Relaxed structures: In0.3125Ga0.6875As0.75P0.25/In0.4375Al0.4375Ga0.125P on GaAs(001)

Each layer is strained to the substrate's lattice, and an alloy is one quasirandom cell.

A superlattice of the two layers (Al11As18Ga17In20P30), relaxed in r2SCAN:
96
Lattice="7.9917 0 0 0 7.9917 0 0 0 34.312" pbc="T T T"
Ga 7.938 4.05 0.7
Ga 4.009 7.944 0.671
In 7.979 7.965 0.673
Ga 4.044 4.05 0.762
As 1.976 4.022 2.06
P 6.009 4.131 2.125
As 2.102 7.98 2.122
As 5.891 7.873 2.193
In 5.961 2.06 3.591
In 2.04 2.021 3.672
Ga 5.998 5.946 3.677
In 1.98 5.985 3.729
P 7.877 6.057 5.122
As 7.973 1.918 5.192
As 4.093 5.952 5.228
As 4.023 2.031 5.307
Ga 7.954 7.925 6.567
Ga 4.017 7.97 6.616
Ga 4.012 4.01 6.705
In 7.975 4.043 6.655
As 1.983 7.964 7.999
As 5.999 7.979 8.031
P 2.096 4.007 8.067
P 5.895 3.998 8.091
Ga 2.031 2.04 9.4
Ga 5.97 2.036 9.391
Ga 2.034 5.94 9.409
Ga 5.962 5.947 9.401
As 7.984 5.882 10.741
As 7.976 2.108 10.754
As 4.009 5.996 10.845
As 4.023 1.988 10.864
In 7.97 7.983 12.229
Ga 4.059 4.013 12.264
Ga 7.925 4.007 12.278
Ga 4.029 7.968 12.269
As 2.006 3.998 13.572
P 5.979 4.077 13.676
As 2.089 7.981 13.689
As 5.917 7.896 13.794
In 2.046 2.031 15.231
In 5.947 2.064 15.225
Ga 5.994 5.91 15.207
In 1.994 5.951 15.257
P 7.88 5.883 16.636
As 0.007 2.087 16.78
As 4.101 5.973 16.769
As 3.989 1.992 16.924
Al 7.982 4.074 18.142
Al 3.997 4.031 18.225
Al 4.005 7.936 18.243
In 7.976 7.9 18.17
P 6.011 4.015 19.454
P 1.975 4.13 19.486
P 2.076 7.87 19.629
P 5.907 7.979 19.613
In 1.998 2.054 20.971
In 5.996 2.059 21.036
Al 2.005 5.944 21.006
In 5.983 5.938 21.073
P 0.123 5.896 22.437
P 3.865 5.877 22.449
P 0.019 2.1 22.537
P 3.979 2.104 22.534
Ga 0.047 4.029 23.896
Al 3.962 4.018 23.887
In 0.042 7.965 23.896
In 3.953 7.962 23.888
P 5.986 4.11 25.153
P 2.017 4.003 25.271
P 5.993 7.893 25.352
P 1.998 0.01 25.468
Ga 2.009 2.056 26.668
In 5.974 2.059 26.666
Al 5.981 5.948 26.652
Al 2.011 5.955 26.66
P 0.005 5.877 27.926
P 0.11 2.111 28.041
P 3.99 5.981 27.997
P 3.878 2.01 28.11
Al 0.046 4.03 29.39
Al 3.958 4.028 29.358
In 0.052 7.958 29.376
Al 3.948 7.961 29.369
P 5.982 3.996 30.575
P 5.89 0.01 30.688
P 2.023 4.11 30.738
P 2.108 7.895 30.867
In 5.956 5.96 32.149
In 5.949 2.044 32.163
In 2.043 2.053 32.24
Al 2.035 5.954 32.219
P 0.075 5.896 33.538
P 7.955 2.118 33.664
P 3.923 5.963 33.658
P 4.036 2.028 33.802
